Relaxed surfaces of MgPd8H6 (P-1)

Miller indices refer to the conventional cell with roughly a = 4.9 Å, b = 5.2 Å, c = 7.5 Å, alpha = 93.9°, beta = 104.1°, gamma = 118.4°. A slab's termination, or an adsorbate's site, needn't be the most stable one. Unless it was free, the lattice is the bulk crystal's, which may come from another functional.

A (001) slab with N added as an adsorbate (24 H, 4 Mg, 1 N and 32 Pd atoms), relaxed in RPBE with the first 42 atoms held:
61
Lattice="-2.4641 4.6635 0 -7.3616 -4.6635 0 0 0 27.3126" pbc="T T F"
H -7.355 -3.149 5.994
H -4.982 -1.615 5.968
H -7.36 -0.085 5.979
H -2.447 -0.085 5.979
H -4.906 1.514 5.994
H -2.533 3.048 5.968
Pd -8.125 -1.615 6.547
Pd -3.212 -1.615 6.547
Pd -5.668 -3.167 6.577
Pd -5.672 -0.073 6.583
Pd -0.76 -0.073 6.583
Pd -3.219 1.497 6.577
Mg -6.351 -1.627 8.828
Pd -6.34 1.522 8.848
Pd -1.427 1.522 8.848
Mg -3.902 3.036 8.828
Pd -8.802 -0.093 8.855
Pd -3.889 -0.093 8.855
H -5.025 -0.116 10.3
H -7.448 1.483 10.324
H -2.535 1.483 10.324
H -2.576 4.548 10.3
Pd -6.848 -3.216 11.184
Pd -4.443 -1.638 11.229
Pd -6.838 -0.08 11.151
Pd -1.926 -0.08 11.151
Pd -4.399 1.447 11.184
Pd -1.994 3.025 11.229
H -7.584 -1.622 11.729
H -2.672 -1.622 11.729
H -6.695 -3.241 13.083
H -4.246 1.422 13.083
Pd -7.431 -1.647 13.629
Pd -7.388 1.438 13.583
Pd -2.475 1.438 13.583
Pd -4.983 3.017 13.629
Pd -4.992 -0.12 13.661
Pd -2.544 4.544 13.661
H -4.383 -1.683 14.489
H -6.806 -0.084 14.512
H -1.893 -0.084 14.512
H -1.934 2.981 14.489
Mg -7.929 -3.204 15.969
Pd -5.508 -1.715 15.962
Pd -7.967 -0.109 15.992
Pd -3.019 -0.103 15.973
Mg -5.524 1.395 15.976
Pd -3.095 2.882 15.958
H -2.038 -1.253 17.074
H -9.036 -0.242 17.547
Pd -8.493 -1.794 18.305
Pd -1.117 -0.13 18.308
Pd -6.132 -0.031 18.334
Pd -6.04 -3.22 18.351
Pd -3.661 -1.61 18.36
Pd -3.632 1.42 18.378
H -2.756 -0.001 19.007
H -5.356 1.501 18.968
H -2.784 2.882 18.96
H -7.821 -3.291 19.089
N -5.424 -1.609 19.173

A (001) slab with N added as an adsorbate (24 H, 4 Mg, 1 N and 32 Pd atoms), relaxed in RPBE with the first 42 atoms held:
61
Lattice="-2.4641 4.6635 0 -7.3616 -4.6635 0 0 0 27.3126" pbc="T T F"
H -7.355 -3.149 5.994
H -4.982 -1.615 5.968
H -7.36 -0.085 5.979
H -2.447 -0.085 5.979
H -4.906 1.514 5.994
H -2.533 3.048 5.968
Pd -8.125 -1.615 6.547
Pd -3.212 -1.615 6.547
Pd -5.668 -3.167 6.577
Pd -5.672 -0.073 6.583
Pd -0.76 -0.073 6.583
Pd -3.219 1.497 6.577
Mg -6.351 -1.627 8.828
Pd -6.34 1.522 8.848
Pd -1.427 1.522 8.848
Mg -3.902 3.036 8.828
Pd -8.802 -0.093 8.855
Pd -3.889 -0.093 8.855
H -5.025 -0.116 10.3
H -7.448 1.483 10.324
H -2.535 1.483 10.324
H -2.576 4.548 10.3
Pd -6.848 -3.216 11.184
Pd -4.443 -1.638 11.229
Pd -6.838 -0.08 11.151
Pd -1.926 -0.08 11.151
Pd -4.399 1.447 11.184
Pd -1.994 3.025 11.229
H -7.584 -1.622 11.729
H -2.672 -1.622 11.729
H -6.695 -3.241 13.083
H -4.246 1.422 13.083
Pd -7.431 -1.647 13.629
Pd -7.388 1.438 13.583
Pd -2.475 1.438 13.583
Pd -4.983 3.017 13.629
Pd -4.992 -0.12 13.661
Pd -2.544 4.544 13.661
H -4.383 -1.683 14.489
H -6.806 -0.084 14.512
H -1.893 -0.084 14.512
H -1.934 2.981 14.489
Mg -7.989 -3.267 15.937
Pd -5.552 -1.747 15.956
Pd -7.974 -0.067 15.962
Pd -3.014 -0.111 16.011
Mg -5.446 1.462 15.979
Pd -3.042 2.951 15.99
H -9.308 -0.633 16.957
H -5.562 -1.699 17.781
Pd -6.121 -0.031 18.174
Pd -3.77 -1.764 18.292
Pd -8.512 -1.738 18.281
Pd -6.201 -3.402 18.389
Pd -3.667 1.396 18.363
Pd -1.34 -0.307 18.493
H -4.473 -0.095 18.883
H -2.784 2.841 18.922
H -6.841 1.331 19.018
H -4.721 2.691 19.09
N -7.943 -3.344 19.188

A (001) slab with N added as an adsorbate (24 H, 4 Mg, 1 N and 32 Pd atoms), relaxed in RPBE with the first 42 atoms held:
61
Lattice="-2.4641 4.6635 0 -7.3616 -4.6635 0 0 0 27.3126" pbc="T T F"
H -7.355 -3.149 5.994
H -4.982 -1.615 5.968
H -7.36 -0.085 5.979
H -2.447 -0.085 5.979
H -4.906 1.514 5.994
H -2.533 3.048 5.968
Pd -8.125 -1.615 6.547
Pd -3.212 -1.615 6.547
Pd -5.668 -3.167 6.577
Pd -5.672 -0.073 6.583
Pd -0.76 -0.073 6.583
Pd -3.219 1.497 6.577
Mg -6.351 -1.627 8.828
Pd -6.34 1.522 8.848
Pd -1.427 1.522 8.848
Mg -3.902 3.036 8.828
Pd -8.802 -0.093 8.855
Pd -3.889 -0.093 8.855
H -5.025 -0.116 10.3
H -7.448 1.483 10.324
H -2.535 1.483 10.324
H -2.576 4.548 10.3
Pd -6.848 -3.216 11.184
Pd -4.443 -1.638 11.229
Pd -6.838 -0.08 11.151
Pd -1.926 -0.08 11.151
Pd -4.399 1.447 11.184
Pd -1.994 3.025 11.229
H -7.584 -1.622 11.729
H -2.672 -1.622 11.729
H -6.695 -3.241 13.083
H -4.246 1.422 13.083
Pd -7.431 -1.647 13.629
Pd -7.388 1.438 13.583
Pd -2.475 1.438 13.583
Pd -4.983 3.017 13.629
Pd -4.992 -0.12 13.661
Pd -2.544 4.544 13.661
H -4.383 -1.683 14.489
H -6.806 -0.084 14.512
H -1.893 -0.084 14.512
H -1.934 2.981 14.489
Mg -7.975 -3.246 15.902
Pd -3.09 -0.141 15.934
Pd -5.537 -1.745 15.985
Pd -7.94 -0.078 15.971
Mg -5.484 1.444 16.023
Pd -3.052 2.953 15.96
H -5.526 -1.646 17.827
H -3.128 -0.227 17.765
N -8.113 -3.23 18.025
Pd -8.694 -1.431 18.321
Pd -1.389 -0.365 18.32
Pd -6.184 -0.05 18.307
Pd -3.705 1.418 18.321
Pd -6.202 -3.326 18.448
Pd -3.772 -1.827 18.387
H -4.719 0.256 19.143
H -4.531 2.779 19.128
H -6.954 1.349 19.171
H -8.739 -0.129 19.413

A (001) slab with N added as an adsorbate (24 H, 4 Mg, 1 N and 32 Pd atoms), relaxed in RPBE with the first 42 atoms held:
61
Lattice="-2.4641 4.6635 0 -7.3616 -4.6635 0 0 0 27.3126" pbc="T T F"
H -7.355 -3.149 5.994
H -4.982 -1.615 5.968
H -7.36 -0.085 5.979
H -2.447 -0.085 5.979
H -4.906 1.514 5.994
H -2.533 3.048 5.968
Pd -8.125 -1.615 6.547
Pd -3.212 -1.615 6.547
Pd -5.668 -3.167 6.577
Pd -5.672 -0.073 6.583
Pd -0.76 -0.073 6.583
Pd -3.219 1.497 6.577
Mg -6.351 -1.627 8.828
Pd -6.34 1.522 8.848
Pd -1.427 1.522 8.848
Mg -3.902 3.036 8.828
Pd -8.802 -0.093 8.855
Pd -3.889 -0.093 8.855
H -5.025 -0.116 10.3
H -7.448 1.483 10.324
H -2.535 1.483 10.324
H -2.576 4.548 10.3
Pd -6.848 -3.216 11.184
Pd -4.443 -1.638 11.229
Pd -6.838 -0.08 11.151
Pd -1.926 -0.08 11.151
Pd -4.399 1.447 11.184
Pd -1.994 3.025 11.229
H -7.584 -1.622 11.729
H -2.672 -1.622 11.729
H -6.695 -3.241 13.083
H -4.246 1.422 13.083
Pd -7.431 -1.647 13.629
Pd -7.388 1.438 13.583
Pd -2.475 1.438 13.583
Pd -4.983 3.017 13.629
Pd -4.992 -0.12 13.661
Pd -2.544 4.544 13.661
H -4.383 -1.683 14.489
H -6.806 -0.084 14.512
H -1.893 -0.084 14.512
H -1.934 2.981 14.489
Mg -5.468 1.435 15.948
Mg -7.94 -3.225 15.976
Pd -5.473 -1.741 15.962
Pd -7.923 -0.093 15.975
Pd -3.029 -0.134 15.953
Pd -3.047 2.961 15.987
Pd -8.637 -1.669 18.226
Pd -6.161 -0.153 18.236
Pd -1.264 -0.097 18.229
Pd -6.203 -3.241 18.267
Pd -3.681 1.405 18.266
Pd -3.658 -1.808 18.372
H -4.393 2.967 18.807
H -7.01 -1.732 18.884
H -9.426 -0.101 18.851
H -6.968 1.328 18.863
H -1.91 1.47 18.89
N -4.441 -0.161 19.277
H -4.47 -0.142 20.304

A (001) slab (24 H, 4 Mg and 32 Pd atoms), relaxed in RPBE with the first 42 atoms held:
60
Lattice="-2.4641 4.6635 0 -7.3616 -4.6635 0 0 0 27.3126" pbc="T T F"
H -7.355 -3.149 5.994
H -4.982 -1.615 5.968
H -7.36 -0.085 5.979
H -2.447 -0.085 5.979
H -4.906 1.514 5.994
H -2.533 3.048 5.968
Pd -8.125 -1.615 6.547
Pd -3.212 -1.615 6.547
Pd -5.668 -3.167 6.577
Pd -5.672 -0.073 6.583
Pd -0.76 -0.073 6.583
Pd -3.219 1.497 6.577
Mg -6.351 -1.627 8.828
Pd -6.34 1.522 8.848
Pd -1.427 1.522 8.848
Mg -3.902 3.036 8.828
Pd -8.802 -0.093 8.855
Pd -3.889 -0.093 8.855
H -5.025 -0.116 10.3
H -7.448 1.483 10.324
H -2.535 1.483 10.324
H -2.576 4.548 10.3
Pd -6.848 -3.216 11.184
Pd -4.443 -1.638 11.229
Pd -6.838 -0.08 11.151
Pd -1.926 -0.08 11.151
Pd -4.399 1.447 11.184
Pd -1.994 3.025 11.229
H -7.584 -1.622 11.729
H -2.672 -1.622 11.729
H -6.695 -3.241 13.083
H -4.246 1.422 13.083
Pd -7.431 -1.647 13.629
Pd -7.388 1.438 13.583
Pd -2.475 1.438 13.583
Pd -4.983 3.017 13.629
Pd -4.992 -0.12 13.661
Pd -2.544 4.544 13.661
H -4.383 -1.683 14.489
H -6.806 -0.084 14.512
H -1.893 -0.084 14.512
H -1.934 2.981 14.489
Pd -5.501 -1.719 15.946
Pd -3.028 -0.085 15.95
Mg -7.923 -3.202 15.994
Pd -7.973 -0.126 15.972
Mg -5.538 1.373 15.994
Pd -3.105 2.895 15.973
H -2.07 -1.231 17.1
H -8.978 -0.137 17.728
Pd -3.666 -1.693 18.222
Pd -6.138 -0.131 18.185
Pd -6.098 -3.15 18.255
Pd -8.565 -1.783 18.284
Pd -1.162 -0.114 18.327
Pd -3.694 1.362 18.359
H -2.93 -0.131 18.933
H -5.514 1.362 18.874
H -2.863 2.872 18.901
H -7.754 -3.23 19.053
